Relaxed surfaces of Hf3TiN4 (R-3m)

Miller indices refer to the conventional cell with roughly a = 3.2 Å, c = 30.8 Å. A slab's termination, or an adsorbate's site, needn't be the most stable one. Unless it was free, the lattice is the bulk crystal's, which may come from another functional.

A (0 1 -1 11) slab (18 Hf, 24 N and 6 Ti atoms), relaxed in r2SCAN with the first 18 atoms held:
48
Lattice="3.1613 0 0 1.5807 14.3551 0 0 0 26.4663" pbc="T T F"
N 1.581 11.151 11.138
Hf 3.161 12.738 11.414
N 1.581 14.283 11.648
Ti 1.581 1.43 11.842
N 3.161 2.933 12.035
Hf 1.581 4.478 12.27
N 3.161 6.065 12.546
Hf 1.581 7.651 12.82
N 3.161 9.236 13.095
Hf 1.581 10.824 13.371
N 3.161 12.368 13.605
Ti 1.581 13.871 13.799
N 1.581 1.018 13.992
Hf 3.161 2.563 14.227
N 1.581 4.15 14.503
Hf 3.161 5.736 14.777
N 1.581 7.322 15.052
Hf 3.161 8.909 15.328
Hf 1.581 2.375 7.651
N 3.161 3.816 7.723
Ti 1.581 5.249 8.145
N 3.162 6.79 8.117
Hf 1.58 8.302 8.466
N 3.161 9.907 8.527
Hf 1.581 11.444 8.998
N 3.161 13.026 9.128
Hf 3.161 0.211 9.39
N 1.581 1.821 9.701
Ti 3.161 3.324 9.928
N 1.58 4.849 10.126
Hf 3.161 6.404 10.352
N 1.58 7.988 10.592
Hf 3.161 9.581 10.85
N 1.581 10.456 15.521
Ti 3.161 11.933 15.725
N 1.581 13.421 15.973
Hf 1.581 0.617 16.142
N 3.161 2.231 16.524
Hf 1.581 3.901 16.925
N 3.161 5.446 17.042
Hf 1.581 7.054 17.181
Ti 1.581 10.07 17.522
N 3.161 8.553 17.57
N 3.161 11.505 17.936
Hf 1.581 13.003 18.036
N 1.581 0.17 18.434
Hf 3.161 1.832 18.621
N 1.581 3.106 18.825

A (01-15) slab (15 Hf, 20 N and 5 Ti atoms), relaxed in r2SCAN with the first 15 atoms held:
40
Lattice="3.1613 0 0 1.5807 11.2302 0 0 0 27.2135" pbc="T T F"
Ti 3.161 1.722 11.548
N 1.581 0.246 11.89
Hf 1.581 9.947 12.209
N 3.161 8.363 12.503
Hf 1.581 6.781 12.798
N 3.161 5.198 13.093
Hf 1.581 3.615 13.388
N 3.161 2.085 13.707
Ti 1.581 0.609 14.049
N 1.581 10.364 14.392
Hf 3.161 8.834 14.71
N 1.581 7.251 15.005
Hf 3.161 5.668 15.3
N 1.581 4.086 15.595
Hf 3.161 2.502 15.89
N 3.161 10.251 7.631
Hf 1.58 8.992 7.859
N 3.161 7.305 8.073
Hf 1.581 5.794 8.507
N 3.161 4.275 8.698
Ti 1.581 2.849 9.256
N 3.161 1.377 9.398
Hf 3.161 11.132 9.505
N 1.581 9.463 9.943
Hf 3.161 7.859 10.348
N 1.581 6.283 10.565
Hf 3.161 4.726 10.927
N 1.581 3.184 11.24
N 1.581 0.971 16.231
Ti 1.581 10.735 16.499
N 3.161 9.257 16.841
Hf 1.581 7.677 17.176
N 3.161 6.102 17.503
Hf 1.581 4.479 17.886
N 3.161 2.923 18.152
Hf 1.581 1.337 18.316
N 1.581 11.116 18.717
Ti 3.16 9.633 18.812
N 1.581 8.23 19.388
Hf 3.161 6.769 19.565

A (0 1 -1 14) slab (18 Hf, 24 N and 6 Ti atoms), relaxed in r2SCAN:
48
Lattice="3.1613 0 0 0 16.3869 0 0 0 25.1492" pbc="T T F"
Hf 0 14.698 7.695
N 0 8.081 7.948
N 1.581 16.091 7.977
Hf 1.581 9.327 8.294
Ti 0 1.049 8.594
N 1.581 2.539 8.706
N 0 10.922 8.705
Hf 1.581 12.389 9.125
Hf 0 3.969 9.187
N 1.581 5.549 9.502
Hf 0 7.079 9.731
N 0 13.921 9.662
Ti 1.581 15.348 10.122
N 1.581 8.702 10.341
N 0 0.418 10.52
Hf 1.581 1.921 10.925
Hf 0 10.323 10.896
N 0 3.505 11.215
N 1.581 11.796 11.299
Ti 0 13.22 11.653
Hf 1.581 5.028 11.754
N 0 6.606 11.992
N 1.581 14.688 12.18
Hf 1.581 8.096 12.531
Hf 0 16.206 12.618
N 0 9.614 12.97
N 1.581 1.31 13.157
Hf 0 2.887 13.395
Ti 1.581 11.081 13.497
N 1.581 4.41 13.934
N 0 12.506 13.85
Hf 0 5.994 14.224
Hf 1.581 13.979 14.253
N 1.581 7.497 14.629
N 0 15.6 14.808
Ti 0 8.954 15.027
Hf 1.581 0.836 15.419
N 1.581 10.381 15.487
N 0 2.366 15.648
Hf 1.581 3.946 15.963
Hf 0 11.913 16.025
N 0 5.377 16.444
N 1.581 13.38 16.444
Ti 1.581 6.866 16.555
Hf 0 14.975 16.855
N 0 8.211 17.172
N 1.581 16.221 17.202
Hf 1.581 9.604 17.454
